Relaxed structures: Sr3Ag2Zn2P4

In Sr3Ag2Zn2P4, every Zn atom was replaced by Mg, Cu, Cd or Sn. Each began in the structure of Sr3Ag2Zn2P4, and the atoms and the lattice relaxed within its symmetry.

Sr3Ag2Zn2P4 (P-3m1), relaxed in AM05 (SIESTA):
{"group": "P-3m1", "cell": {"a": 4.256, "c": 15.194}, "sites": [["Ag", "2d", "1/3", "2/3", 0.1394], ["P", "2d", "1/3", "2/3", 0.3986], ["P", "2d", "1/3", "2/3", 0.8622], ["Sr", "1a", 0, 0, 0], ["Sr", "2c", 0, 0, 0.2763], ["Zn", "2d", "1/3", "2/3", 0.5595]]}

Sr3Ag2Mg2P4 (P-3m1), relaxed in PBEsol (our DFT code):
{"group": "P-3m1", "cell": {"a": 4.324, "c": 15.401}, "sites": [["Ag", "2d", "1/3", "2/3", 0.1349], ["Mg", "2d", "1/3", "2/3", 0.5605], ["P", "2d", "1/3", "2/3", 0.3896], ["P", "2d", "1/3", "2/3", 0.8658], ["Sr", "1a", 0, 0, 0], ["Sr", "2c", 0, 0, 0.2685]]}

Sr3Ag2Mg2P4 (P-3m1), relaxed in HSE06 (our DFT code):
{"group": "P-3m1", "cell": {"a": 4.369, "c": 15.554}, "sites": [["Ag", "2d", "1/3", "2/3", 0.1349], ["Mg", "2d", "1/3", "2/3", 0.5599], ["P", "2d", "1/3", "2/3", 0.3914], ["P", "2d", "1/3", "2/3", 0.8653], ["Sr", "1a", 0, 0, 0], ["Sr", "2c", 0, 0, 0.2691]]}

Sr3Ag2Mg2P4 (P-3m1), relaxed in AM05 (SIESTA):
{"group": "P-3m1", "cell": {"a": 4.344, "c": 15.436}, "sites": [["Ag", "2d", "1/3", "2/3", 0.1344], ["Mg", "2d", "1/3", "2/3", 0.5604], ["P", "2d", "1/3", "2/3", 0.3891], ["P", "2d", "1/3", "2/3", 0.8658], ["Sr", "1a", 0, 0, 0], ["Sr", "2c", 0, 0, 0.2679]]}

Sr3Ag2Cu2P4 (P-3m1), relaxed in r2SCAN (our DFT code):
{"group": "P-3m1", "cell": {"a": 4.217, "c": 15.366}, "sites": [["Ag", "2d", "1/3", "2/3", 0.1449], ["Cu", "2d", "1/3", "2/3", 0.5566], ["P", "2d", "1/3", "2/3", 0.4078], ["P", "2d", "1/3", "2/3", 0.8615], ["Sr", "1a", 0, 0, 0], ["Sr", "2c", 0, 0, 0.2884]]}

Sr3Ag2Cu2P4 (P-3m1), relaxed in HSE06 (our DFT code):
{"group": "P-3m1", "cell": {"a": 4.235, "c": 15.35}, "sites": [["Ag", "2d", "1/3", "2/3", 0.1448], ["Cu", "2d", "1/3", "2/3", 0.5564], ["P", "2d", "1/3", "2/3", 0.4069], ["P", "2d", "1/3", "2/3", 0.8617], ["Sr", "1a", 0, 0, 0], ["Sr", "2c", 0, 0, 0.2883]]}

Sr3Ag2Cu2P4 (P-3m1), relaxed in AM05 (SIESTA):
{"group": "P-3m1", "cell": {"a": 4.187, "c": 15.192}, "sites": [["Ag", "2d", "1/3", "2/3", 0.1455], ["Cu", "2d", "1/3", "2/3", 0.5578], ["P", "2d", "1/3", "2/3", 0.4074], ["P", "2d", "1/3", "2/3", 0.8612], ["Sr", "1a", 0, 0, 0], ["Sr", "2c", 0, 0, 0.2875]]}

Sr3Ag2Cd2P4 (P-3m1), relaxed in r2SCAN (our DFT code):
{"group": "P-3m1", "cell": {"a": 4.387, "c": 15.601}, "sites": [["Ag", "2d", "1/3", "2/3", 0.1345], ["Cd", "2d", "1/3", "2/3", 0.5632], ["P", "2d", "1/3", "2/3", 0.3857], ["P", "2d", "1/3", "2/3", 0.8664], ["Sr", "1a", 0, 0, 0], ["Sr", "2c", 0, 0, 0.2672]]}

Sr3Ag2Cd2P4 (P-3m1), relaxed in HSE06 (our DFT code):
{"group": "P-3m1", "cell": {"a": 4.393, "c": 15.597}, "sites": [["Ag", "2d", "1/3", "2/3", 0.1346], ["Cd", "2d", "1/3", "2/3", 0.5632], ["P", "2d", "1/3", "2/3", 0.3857], ["P", "2d", "1/3", "2/3", 0.8663], ["Sr", "1a", 0, 0, 0], ["Sr", "2c", 0, 0, 0.2674]]}

Sr3Ag2Cd2P4 (P-3m1), relaxed in AM05 (SIESTA):
{"group": "P-3m1", "cell": {"a": 4.349, "c": 15.39}, "sites": [["Ag", "2d", "1/3", "2/3", 0.1356], ["Cd", "2d", "1/3", "2/3", 0.5626], ["P", "2d", "1/3", "2/3", 0.3855], ["P", "2d", "1/3", "2/3", 0.8659], ["Sr", "1a", 0, 0, 0], ["Sr", "2c", 0, 0, 0.2681]]}

Sr3Ag2Sn2P4 (P-3m1), relaxed in r2SCAN (our DFT code):
{"group": "P-3m1", "cell": {"a": 4.642, "c": 14.564}, "sites": [["Ag", "2d", "1/3", "2/3", 0.1391], ["P", "2d", "1/3", "2/3", 0.3994], ["P", "2d", "1/3", "2/3", 0.8627], ["Sn", "2d", "1/3", "2/3", 0.5779], ["Sr", "1a", 0, 0, 0], ["Sr", "2c", 0, 0, 0.2735]]}

Sr3Ag2Sn2P4 (P-3m1), relaxed in HSE06 (our DFT code):
{"group": "P-3m1", "cell": {"a": 4.647, "c": 14.56}, "sites": [["Ag", "2d", "1/3", "2/3", 0.1391], ["P", "2d", "1/3", "2/3", 0.3991], ["P", "2d", "1/3", "2/3", 0.8622], ["Sn", "2d", "1/3", "2/3", 0.5771], ["Sr", "1a", 0, 0, 0], ["Sr", "2c", 0, 0, 0.2739]]}

Sr3Ag2Sn2P4 (P-3m1), relaxed in AM05 (SIESTA):
{"group": "P-3m1", "cell": {"a": 4.617, "c": 14.333}, "sites": [["Ag", "2d", "1/3", "2/3", 0.1388], ["P", "2d", "1/3", "2/3", 0.3962], ["P", "2d", "1/3", "2/3", 0.8622], ["Sn", "2d", "1/3", "2/3", 0.5794], ["Sr", "1a", 0, 0, 0], ["Sr", "2c", 0, 0, 0.2716]]}

Sr3Ag2Sn2P4 (P-3m1), held on the lattice of Sr3Ag2Zn2P4, relaxed in PBEsol (our DFT code):
{"group": "P-3m1", "cell": {"a": 4.243, "c": 15.201}, "sites": [["Ag", "2d", "1/3", "2/3", 0.1262], ["P", "2d", "1/3", "2/3", 0.3439], ["P", "2d", "1/3", "2/3", 0.8796], ["Sn", "2d", "1/3", "2/3", 0.5739], ["Sr", "1a", 0, 0, 0], ["Sr", "2c", 0, 0, 0.2451]]}

Sr3Ag2Sn2P4 (P-3m1), held on the lattice of Sr3Ag2Zn2P4, relaxed in r2SCAN (our DFT code):
{"group": "P-3m1", "cell": {"a": 4.291, "c": 15.374}, "sites": [["Ag", "2d", "1/3", "2/3", 0.1242], ["P", "2d", "1/3", "2/3", 0.3438], ["P", "2d", "1/3", "2/3", 0.8795], ["Sn", "2d", "1/3", "2/3", 0.5754], ["Sr", "1a", 0, 0, 0], ["Sr", "2c", 0, 0, 0.2434]]}

Sr3Ag2Sn2P4 (P-3m1), held on the lattice of Sr3Ag2Zn2P4, relaxed in HSE06 (our DFT code):
{"group": "P-3m1", "cell": {"a": 4.304, "c": 15.381}, "sites": [["Ag", "2d", "1/3", "2/3", 0.1241], ["P", "2d", "1/3", "2/3", 0.3439], ["P", "2d", "1/3", "2/3", 0.8795], ["Sn", "2d", "1/3", "2/3", 0.5758], ["Sr", "1a", 0, 0, 0], ["Sr", "2c", 0, 0, 0.2431]]}

Sr3Ag2Sn2P4 (P-3m1), held on the lattice of Sr3Ag2Zn2P4, relaxed in AM05 (SIESTA):
{"group": "P-3m1", "cell": {"a": 4.256, "c": 15.194}, "sites": [["Ag", "2d", "1/3", "2/3", 0.1257], ["P", "2d", "1/3", "2/3", 0.3431], ["P", "2d", "1/3", "2/3", 0.8796], ["Sn", "2d", "1/3", "2/3", 0.5735], ["Sr", "1a", 0, 0, 0], ["Sr", "2c", 0, 0, 0.2447]]}
